Relaxed surfaces of Mn3CoGe2 (P-6m2)

Miller indices refer to the conventional cell with roughly a = 4.2 Å, c = 5.3 Å. A slab's termination, or an adsorbate's site, needn't be the most stable one. Unless it was free, the lattice is the bulk crystal's, which may come from another functional.

A (0001) slab (6 Co, 12 Ge and 18 Mn atoms, net moment 1.1 μB), relaxed in r2SCAN with the first 14 atoms held:
36
Lattice="4.139 0 0 0 7.3853 0 0 0 30.2898" pbc="T T F"
Mn 2.069 3.661 12.477
Mn 0 7.354 12.477
Mn 2.069 1.235 13.834
Ge 0 2.508 13.834
Mn 0 4.927 13.834
Ge 2.069 6.201 13.834
Mn 2.069 3.661 15.19
Mn 0 7.354 15.19
Ge 2.069 1.217 16.502
Co 0 2.489 16.502
Ge 0 4.91 16.502
Co 2.069 6.181 16.502
Mn 2.069 3.661 17.813
Mn 0 7.354 17.813
Mn 2.069 3.856 7.211
Ge 0 2.516 8.173
Ge 2.069 6.201 8.529
Mn 2.069 1.259 8.603
Mn 0 4.89 8.675
Mn 0 7.35 9.766
Mn 2.069 3.666 9.876
Co 0 2.478 10.822
Ge 2.069 1.219 11.197
Ge 0 4.919 11.21
Co 2.069 6.16 11.264
Ge 0 2.471 19.075
Ge 2.069 6.181 19.064
Mn 0 4.882 19.391
Mn 2.069 1.221 19.496
Mn 0 7.341 20.455
Mn 2.069 3.683 20.736
Co 0 2.427 21.484
Co 2.069 6.274 21.552
Ge 0 4.904 22.005
Ge 2.069 1.359 22.146
Mn 0 7.309 23.015

A (0001) slab (6 Co, 12 Ge and 18 Mn atoms), relaxed in r2SCAN with the first 12 atoms held:
36
Lattice="4.139 0 0 0 7.3853 0 0 0 28.9784" pbc="T T F"
Mn 2.069 3.661 12.477
Mn 0 7.354 12.477
Mn 2.069 1.235 13.834
Ge 0 2.508 13.834
Mn 0 4.927 13.834
Ge 2.069 6.201 13.834
Mn 2.069 3.661 15.19
Mn 0 7.354 15.19
Ge 2.069 1.217 16.502
Co 0 2.489 16.502
Ge 0 4.91 16.502
Co 2.069 6.181 16.502
Mn 0 0.133 7.16
Mn 2.069 3.825 7.16
Ge 0 2.593 8.089
Ge 2.069 6.286 8.089
Mn 2.069 1.303 8.685
Mn 0 4.995 8.685
Mn 2.069 3.672 9.848
Mn 0 7.364 9.848
Co 0 2.462 10.774
Co 2.069 6.155 10.774
Ge 2.069 1.24 11.232
Ge 0 4.933 11.232
Mn 2.069 3.663 17.83
Mn 0 7.355 17.83
Ge 0 2.478 19.062
Ge 2.069 6.17 19.062
Mn 2.069 1.21 19.202
Mn 0 4.903 19.202
Mn 2.069 3.519 20.649
Mn 0 7.212 20.649
Co 0 2.277 21.472
Co 2.069 5.97 21.472
Ge 2.069 1.075 21.827
Ge 0 4.767 21.827

A (10-12) slab (6 Co, 12 Ge and 18 Mn atoms, net moment 0.7 μB), relaxed in r2SCAN with the first 12 atoms held:
36
Lattice="4.139 0 0 0 9.1117 0 0 0 25.8502" pbc="T T F"
Co 2.069 2.15 11.477
Ge 0 6.722 11.466
Mn 0 3.868 11.853
Mn 2.069 8.45 11.89
Ge 0 1.119 12.222
Mn 2.069 5.689 12.211
Ge 2.069 3.729 13.628
Co 0 8.268 13.64
Mn 2.069 0.875 14.016
Mn 0 5.457 14.053
Mn 0 2.696 14.374
Ge 2.069 7.237 14.385
Ge 0 3.812 7.219
Mn 0 0.707 7.407
Mn 2.069 5.375 7.524
Ge 0 6.99 7.668
Mn 2.069 2.66 7.761
Co 2.069 8.036 7.79
Ge 2.069 0.733 9.281
Co 0 5.096 9.39
Mn 0 2.358 9.69
Mn 2.069 6.774 9.783
Mn 0 8.594 9.884
Ge 2.069 4.122 10.067
Ge 0 0.718 15.782
Co 2.069 5.412 15.92
Mn 2.069 2.484 16.168
Mn 0 7 16.259
Ge 0 4.278 16.493
Mn 2.069 8.772 16.594
Co 0 2.279 17.767
Ge 2.069 6.801 18.123
Mn 2.069 3.985 18.36
Mn 0 8.791 18.434
Ge 2.069 1.415 18.69
Mn 0 5.543 18.804

A (11-20) slab (6 Co, 12 Ge and 18 Mn atoms), relaxed in r2SCAN with the first 12 atoms held:
36
Lattice="5.3366 0 0 0 7.3853 0 0 0 24.6275" pbc="T T F"
Co 0 1.204 11.279
Ge 2.668 1.184 11.279
Mn 1.311 3.724 11.279
Mn 4.025 3.724 11.279
Ge 0 6.168 11.279
Mn 2.668 6.151 11.279
Mn 1.311 0.032 13.348
Mn 4.025 0.032 13.348
Ge 0 2.476 13.348
Mn 2.668 2.458 13.348
Co 0 4.897 13.348
Ge 2.668 4.877 13.348
Mn 2.668 6.398 6.813
Ge 2.668 1.518 6.851
Ge 0 6.022 7.011
Co 0 1.084 7.232
Mn 1.325 3.777 7.247
Mn 4.011 3.777 7.247
Ge 2.668 4.981 9.131
Mn 1.312 0.007 9.151
Mn 4.025 0.007 9.151
Mn 2.668 2.446 9.211
Ge 0 2.456 9.223
Co 0 4.884 9.302
Co 0 1.192 15.326
Ge 0 6.149 15.405
Mn 2.668 6.139 15.417
Ge 2.668 1.29 15.498
Mn 1.312 3.7 15.477
Mn 4.025 3.7 15.477
Mn 1.325 0.084 17.381
Mn 4.011 0.084 17.381
Co 0 4.776 17.396
Ge 0 2.33 17.616
Mn 2.668 2.705 17.817
Ge 2.668 5.211 17.777

A (10-13) slab (14 Co, 28 Ge and 42 Mn atoms, net moment 1.1 μB), relaxed in r2SCAN with the first 30 atoms held:
84
Lattice="8.4661 0 0 2.3956 12.0751 0 0 0 25.45" pbc="T T F"
Ge 2.231 4.198 11
Ge 6.464 4.198 11
Mn 2.237 1.474 11.17
Mn 6.47 1.474 11.17
Ge 4.555 10.802 11.279
Ge 8.788 10.802 11.279
Co 2.434 11.864 11.802
Co 6.667 11.864 11.802
Mn 2.423 9.151 11.927
Mn 6.656 9.151 11.927
Mn 2.33 6.376 12.073
Mn 6.563 6.376 12.073
Ge 4.44 7.437 12.596
Ge 8.673 7.437 12.596
Mn 4.447 4.713 12.766
Mn 8.68 4.713 12.766
Ge 4.369 1.966 12.875
Ge 8.602 1.966 12.875
Co 2.248 3.028 13.398
Co 6.481 3.028 13.398
Mn 2.237 0.315 13.523
Mn 6.47 0.315 13.523
Mn 4.54 9.615 13.669
Mn 8.773 9.615 13.669
Ge 2.417 10.676 14.191
Ge 6.65 10.676 14.191
Mn 2.423 7.952 14.362
Mn 6.656 7.952 14.362
Ge 2.346 5.205 14.47
Ge 6.579 5.205 14.47
Mn 2.295 11.309 7.169
Mn 2.261 8.513 7.328
Mn 6.518 8.562 7.255
Ge 4.369 9.756 7.542
Ge 8.607 9.784 7.552
Mn 4.376 7.096 8.031
Ge 4.376 4.478 8.067
Ge 8.613 4.488 8.06
Mn 8.575 7.106 8.054
Mn 2.227 2.839 8.637
Mn 6.394 2.841 8.642
Co 2.262 5.388 8.852
Co 6.508 5.378 8.863
Mn 4.48 11.867 8.898
Mn 8.739 11.881 8.927
Ge 8.433 1.043 9.096
Ge 4.204 0.941 9.308
Mn 6.628 10.331 9.437
Mn 2.433 10.323 9.636
Ge 2.311 7.574 9.742
Ge 6.538 7.581 9.721
Co 4.438 8.759 9.979
Co 8.701 8.776 10.006
Mn 4.34 3.124 10.438
Mn 8.578 3.131 10.392
Mn 4.468 5.919 10.378
Mn 8.696 5.921 10.388
Co 4.522 6.29 14.89
Co 8.698 6.262 15.028
Mn 4.439 3.616 15.161
Mn 8.627 3.622 15.177
Mn 4.352 0.746 15.362
Mn 8.536 0.738 15.452
Ge 2.212 1.93 15.73
Ge 6.437 2.048 15.682
Mn 4.59 11.161 15.809
Mn 8.835 11.084 16.074
Ge 4.536 8.329 16.159
Ge 8.751 8.443 16.201
Co 2.481 9.542 16.338
Co 6.614 9.536 16.354
Mn 2.356 4.136 16.825
Mn 6.712 6.678 16.785
Mn 2.35 6.82 16.865
Ge 4.488 5.308 17.34
Mn 6.541 3.829 17.499
Ge 8.711 5.174 17.484
Mn 4.252 2.288 17.612
Co 2.182 0.53 17.709
Co 6.464 0.88 17.742
Mn 8.79 2.334 17.672
Ge 6.755 11.573 17.728
Ge 2.392 11.56 17.8
Mn 4.62 10.068 18.143
